Relaxed structures from a DFT study of the reaction Cl(g) + H* → HCl(g) (abstraction by a radical) at a surface Si atom on H-covered Si(110)

They can include metastable forms and reference structures, such as a clean host or a free molecule. Learned potentials proposed many of the starting structures, and made any amorphous part.

A slab (H24Si60), relaxed in r2SCAN+rVV10 with the first 24 atoms held:
84
Lattice="11.5311 0 0 0 10.8716 0 0 0 25" pbc="T T F"
H 0 0.499 6
H 3.844 0.499 6
H 7.687 0.499 6
H 1.922 3.578 6
H 5.766 3.578 6
H 9.609 3.578 6
H 0 5.934 6
H 3.844 5.934 6
H 7.687 5.934 6
H 1.922 9.014 6
H 5.766 9.014 6
H 9.609 9.014 6
Si 0 1.359 7.217
Si 3.844 1.359 7.217
Si 7.687 1.359 7.217
Si 1.922 2.718 7.217
Si 5.766 2.718 7.217
Si 9.609 2.718 7.217
Si 0 6.795 7.217
Si 3.844 6.795 7.217
Si 7.687 6.795 7.217
Si 1.922 8.154 7.217
Si 5.766 8.154 7.217
Si 9.609 8.154 7.217
Si 0 -0.001 9.13
Si 3.843 -0.001 9.13
Si 7.687 -0.001 9.13
Si 1.922 4.078 9.13
Si 5.765 4.078 9.13
Si 9.609 4.078 9.13
Si 0 5.435 9.13
Si 3.843 5.435 9.13
Si 7.687 5.435 9.13
Si 1.922 9.514 9.13
Si 5.765 9.514 9.13
Si 9.609 9.513 9.13
Si -0.001 1.359 11.048
Si 3.843 1.359 11.048
Si 7.687 1.359 11.048
Si 1.921 2.718 11.048
Si 5.765 2.718 11.048
Si 9.609 2.718 11.048
Si -0.001 6.795 11.048
Si 3.843 6.795 11.048
Si 7.687 6.795 11.048
Si 1.921 8.154 11.048
Si 5.765 8.153 11.048
Si 9.609 8.153 11.048
Si -0.001 0 12.968
Si 3.843 0 12.968
Si 7.687 0 12.968
Si 1.921 4.077 12.968
Si 5.765 4.077 12.968
Si 9.608 4.077 12.968
Si -0.001 5.436 12.967
Si 3.843 5.436 12.968
Si 7.687 5.436 12.967
Si 1.921 9.513 12.968
Si 5.765 9.513 12.968
Si 9.608 9.513 12.968
Si -0.001 1.367 14.878
Si 3.843 1.367 14.878
Si 7.687 1.367 14.878
Si 1.921 2.709 14.878
Si 5.765 2.71 14.878
Si 9.608 2.71 14.878
Si -0.001 6.803 14.878
Si 3.843 6.803 14.878
Si 7.687 6.803 14.878
Si 1.921 8.146 14.878
Si 5.765 8.145 14.878
Si 9.608 8.145 14.878
H 3.843 0.493 16.091
H 7.687 0.493 16.091
H 11.53 0.493 16.091
H 1.921 3.583 16.091
H 5.764 3.584 16.091
H 9.608 3.583 16.091
H 0 5.929 16.091
H 3.842 5.93 16.092
H 7.686 5.929 16.091
H 1.921 9.019 16.091
H 5.765 9.019 16.091
H 9.608 9.019 16.091

A slab (ClH24Si60, net moment 1 μB), relaxed in r2SCAN+rVV10 with the first 24 atoms held:
85
Lattice="11.5311 0 0 0 10.8716 0 0 0 25" pbc="T T F"
H 0 0.499 6
H 3.844 0.499 6
H 7.687 0.499 6
H 1.922 3.578 6
H 5.766 3.578 6
H 9.609 3.578 6
H 0 5.934 6
H 3.844 5.934 6
H 7.687 5.934 6
H 1.922 9.014 6
H 5.766 9.014 6
H 9.609 9.014 6
Si 0 1.359 7.217
Si 3.844 1.359 7.217
Si 7.687 1.359 7.217
Si 1.922 2.718 7.217
Si 5.766 2.718 7.217
Si 9.609 2.718 7.217
Si 0 6.795 7.217
Si 3.844 6.795 7.217
Si 7.687 6.795 7.217
Si 1.922 8.154 7.217
Si 5.766 8.154 7.217
Si 9.609 8.154 7.217
Si 1.922 4.076 9.131
Si 5.764 4.08 9.13
Si 9.611 4.08 9.13
Si 0.002 5.436 9.13
Si 3.842 5.436 9.13
Si 7.687 5.436 9.131
Si 1.922 9.509 9.132
Si 5.763 9.511 9.133
Si 9.612 9.511 9.133
Si 0.002 10.87 9.131
Si 3.842 10.87 9.131
Si 7.687 10.863 9.118
Si 0 1.358 11.049
Si 3.843 1.358 11.049
Si 7.687 1.373 11.02
Si 5.762 2.718 11.046
Si 9.613 2.718 11.046
Si 1.922 2.718 11.052
Si 0.003 6.787 11.055
Si 3.841 6.787 11.055
Si 7.687 6.793 11.053
Si 5.763 8.148 11.051
Si 9.611 8.148 11.051
Si 1.922 8.151 11.054
Si 7.687 10.824 12.86
Si 3.847 0.003 12.971
Si 11.528 0.003 12.971
Si 1.922 4.069 12.978
Si 5.776 4.062 12.972
Si 9.598 4.062 12.972
Si 3.849 5.424 12.976
Si 7.687 5.433 12.972
Si 11.526 5.424 12.976
Si 1.922 9.519 12.969
Si 5.761 9.51 12.978
Si 9.614 9.51 12.978
Si 3.851 1.355 14.89
Si 11.524 1.355 14.89
Si 1.922 2.692 14.885
Si 0.002 6.805 14.88
Si 3.842 6.805 14.88
Si 7.687 6.794 14.887
Si 1.922 8.15 14.874
Si 5.769 8.141 14.889
Si 9.606 8.141 14.889
Si 5.696 2.804 14.96
Si 9.679 2.804 14.96
H 7.688 0.329 15.611
Si 7.688 1.811 15.739
H 5.404 3.813 16.025
H 9.971 3.814 16.024
H -0.001 0.477 16.099
H 3.845 0.477 16.099
H 1.922 3.565 16.097
H 0.015 5.948 16.102
H 3.829 5.948 16.103
H 7.687 5.913 16.095
H 1.922 9.019 16.09
H 5.77 9.016 16.101
H 9.605 9.016 16.101
Cl 7.687 2.152 17.799

A slab (H23Si60, net moment 1 μB), relaxed in r2SCAN+rVV10 with the first 24 atoms held:
83
Lattice="11.5311 0 0 0 10.8716 0 0 0 25" pbc="T T F"
H 0 0.499 6
H 3.844 0.499 6
H 7.687 0.499 6
H 1.922 3.578 6
H 5.766 3.578 6
H 9.609 3.578 6
H 0 5.934 6
H 3.844 5.934 6
H 7.687 5.934 6
H 1.922 9.014 6
H 5.766 9.014 6
H 9.609 9.014 6
Si 0 1.359 7.217
Si 3.844 1.359 7.217
Si 7.687 1.359 7.217
Si 1.922 2.718 7.217
Si 5.766 2.718 7.217
Si 9.609 2.718 7.217
Si 0 6.795 7.217
Si 3.844 6.795 7.217
Si 7.687 6.795 7.217
Si 1.922 8.154 7.217
Si 5.766 8.154 7.217
Si 9.609 8.154 7.217
Si 0 -0.001 9.13
Si 3.844 0.001 9.132
Si 7.687 0.001 9.132
Si 1.923 4.077 9.13
Si 5.765 4.078 9.126
Si 9.608 4.077 9.13
Si 0 5.432 9.128
Si 3.844 5.435 9.129
Si 7.687 5.435 9.129
Si 1.922 9.514 9.13
Si 5.766 9.514 9.131
Si 9.609 9.514 9.13
Si 0 1.358 11.049
Si 1.922 2.717 11.049
Si 5.765 2.72 11.045
Si 9.609 2.717 11.049
Si 0 6.791 11.046
Si 3.844 6.795 11.048
Si 7.687 6.795 11.048
Si 1.921 8.15 11.046
Si 9.61 8.15 11.046
Si 3.844 1.36 11.053
Si 7.687 1.36 11.053
Si 5.766 8.156 11.051
Si 1.922 4.076 12.968
Si 5.766 4.082 12.97
Si 9.609 4.076 12.969
Si 0 5.435 12.967
Si 3.842 5.437 12.968
Si 7.689 5.437 12.968
Si 1.92 9.507 12.966
Si 5.766 9.515 12.974
Si 9.611 9.507 12.966
Si 0 10.868 12.966
Si 3.84 10.869 12.971
Si 7.691 10.869 12.971
Si 5.765 2.677 14.829
Si 0 1.364 14.876
Si 3.841 1.371 14.887
Si 7.69 1.371 14.888
Si 1.918 2.711 14.88
Si 9.613 2.711 14.881
Si 0 6.8 14.88
Si 3.844 6.801 14.88
Si 7.687 6.801 14.881
Si 1.922 8.143 14.879
Si 5.766 8.143 14.881
Si 9.609 8.143 14.88
H 0 0.491 16.09
H 3.85 0.497 16.099
H 7.681 0.497 16.1
H 1.911 3.584 16.093
H 9.621 3.585 16.093
H 0 5.924 16.091
H 3.847 5.921 16.09
H 7.684 5.922 16.09
H 1.921 9.019 16.09
H 5.765 9.016 16.096
H 9.611 9.02 16.09
